Relaxed structures: Si0.625Ge0.25Sn0.125/Si0.875Ge0.09375Sn0.03125 on Si(001)

Each layer is strained to the substrate's lattice, and an alloy is one quasirandom cell.

Bulk Si0.875Ge0.09375Sn0.03125, strained in its (001) plane (3 Ge, 28 Si and 1 Sn atoms), relaxed in r2SCAN+rVV10:
32
Lattice="7.682 0 0 0 7.682 0 0 0 11.0466" pbc="T T T"
Si 0.025 0.021 0.667
Si 0.024 3.821 0.666
Si 3.818 3.843 0.686
Ge 3.818 7.68 0.688
Si 5.79 0.109 1.997
Si 5.765 3.732 1.974
Si 1.893 0.003 2.105
Si 1.916 3.839 2.084
Si 5.765 1.925 3.45
Si 1.917 1.925 3.458
Si 1.913 5.758 3.469
Sn 5.768 5.757 3.464
Si 0.005 1.924 4.829
Si 3.836 1.92 4.824
Si 0.113 5.758 4.939
Si 3.728 5.762 4.934
Si 0.021 0.02 6.232
Si 3.819 0.024 6.237
Si 0.021 3.821 6.232
Si 3.819 3.817 6.237
Si 1.917 0.015 7.617
Si 5.765 0.019 7.571
Si 1.913 3.824 7.613
Si 5.768 3.821 7.566
Si 5.79 1.923 8.947
Si 1.892 1.922 8.95
Si 1.916 5.757 8.974
Ge 5.765 5.758 8.971
Si 0.02 1.921 10.328
Ge 3.822 1.947 10.304
Si 3.817 5.738 10.355
Si 0.023 5.761 10.374

A superlattice of the two layers (18 Ge, 69 Si and 9 Sn atoms), relaxed in r2SCAN:
96
Lattice="7.682 0 0 0 7.682 0 0 0 33.8531" pbc="T T T"
Ge 0.178 0.006 0.614
Si 3.644 0.03 0.592
Ge 0.035 3.817 0.725
Ge 3.81 3.792 0.763
Sn 5.716 0.04 1.967
Si 5.787 3.783 2.092
Si 1.952 0.003 2.183
Ge 1.899 3.829 2.278
Si 1.849 1.857 3.575
Ge 5.856 1.982 3.578
Si 1.927 5.815 3.641
Sn 5.741 5.693 3.711
Si 0.036 1.808 4.996
Sn 3.827 1.929 5.129
Si 0.127 5.889 5.099
Ge 3.702 5.755 5.242
Si 0.02 0.034 6.523
Sn 0.032 3.818 6.527
Si 3.806 3.901 6.69
Si 3.825 7.623 6.668
Si 5.786 0.014 7.932
Si 1.895 0.016 7.977
Si 5.676 3.828 8.048
Si 2 3.835 8.087
Si 1.901 5.774 9.348
Si 1.931 1.913 9.365
Si 5.734 1.887 9.38
Ge 5.775 5.796 9.376
Si 0.021 1.926 10.694
Si 0.037 5.747 10.714
Si 3.799 1.877 10.76
Ge 3.792 5.798 10.795
Ge 7.679 3.844 12.114
Ge 0.133 7.67 12.053
Si 3.695 0.036 12.17
Ge 3.842 3.796 12.195
Sn 5.771 0.064 13.545
Si 5.8 3.788 13.539
Ge 1.882 3.865 13.64
Si 1.893 7.657 13.637
Si 1.799 1.896 14.943
Ge 5.916 2.049 15.096
Si 1.883 5.782 15.094
Sn 5.779 5.653 15.206
Si 0.106 1.945 16.52
Sn 3.776 1.968 16.474
Ge 3.686 5.723 16.645
Si 0.142 5.76 16.65
Si 0.061 0.049 17.931
Si 0.098 3.812 17.957
Si 3.765 3.879 18.094
Ge 3.8 7.656 18.056
Si 5.798 3.741 19.237
Si 5.822 0.106 19.272
Si 1.875 0.017 19.438
Si 1.895 3.836 19.472
Si 5.779 1.932 20.717
Sn 5.801 5.756 20.748
Si 1.911 1.917 20.802
Si 1.891 5.775 20.801
Si 3.856 1.921 22.111
Si 7.674 1.924 22.136
Si 3.743 5.767 22.208
Si 0.108 5.764 22.267
Si 0.015 0.028 23.535
Si 3.83 0.024 23.515
Si 0.018 3.818 23.532
Si 3.827 3.822 23.513
Si 1.924 0.018 24.894
Si 5.761 0.02 24.853
Si 1.921 3.822 24.891
Si 5.765 3.822 24.851
Si 1.897 1.922 26.227
Si 5.788 1.919 26.217
Si 1.919 5.758 26.247
Ge 5.763 5.763 26.239
Si 0.013 1.916 27.593
Ge 3.831 1.939 27.571
Si 3.825 5.741 27.619
Si 0.017 5.764 27.635
Si 0.02 0.017 28.979
Si 0.001 3.821 28.959
Si 3.838 3.84 28.975
Ge 3.822 7.677 29.002
Si 5.79 0.106 30.316
Si 5.76 3.732 30.3
Si 1.918 3.838 30.313
Si 1.893 7.677 30.403
Si 1.912 1.958 31.692
Si 1.92 5.714 31.717
Si 5.761 1.919 31.774
Sn 5.752 5.759 31.796
Si 0.047 1.941 33.092
Si 3.782 1.927 33.091
Si 0.15 5.722 33.192
Si 3.68 5.737 33.231
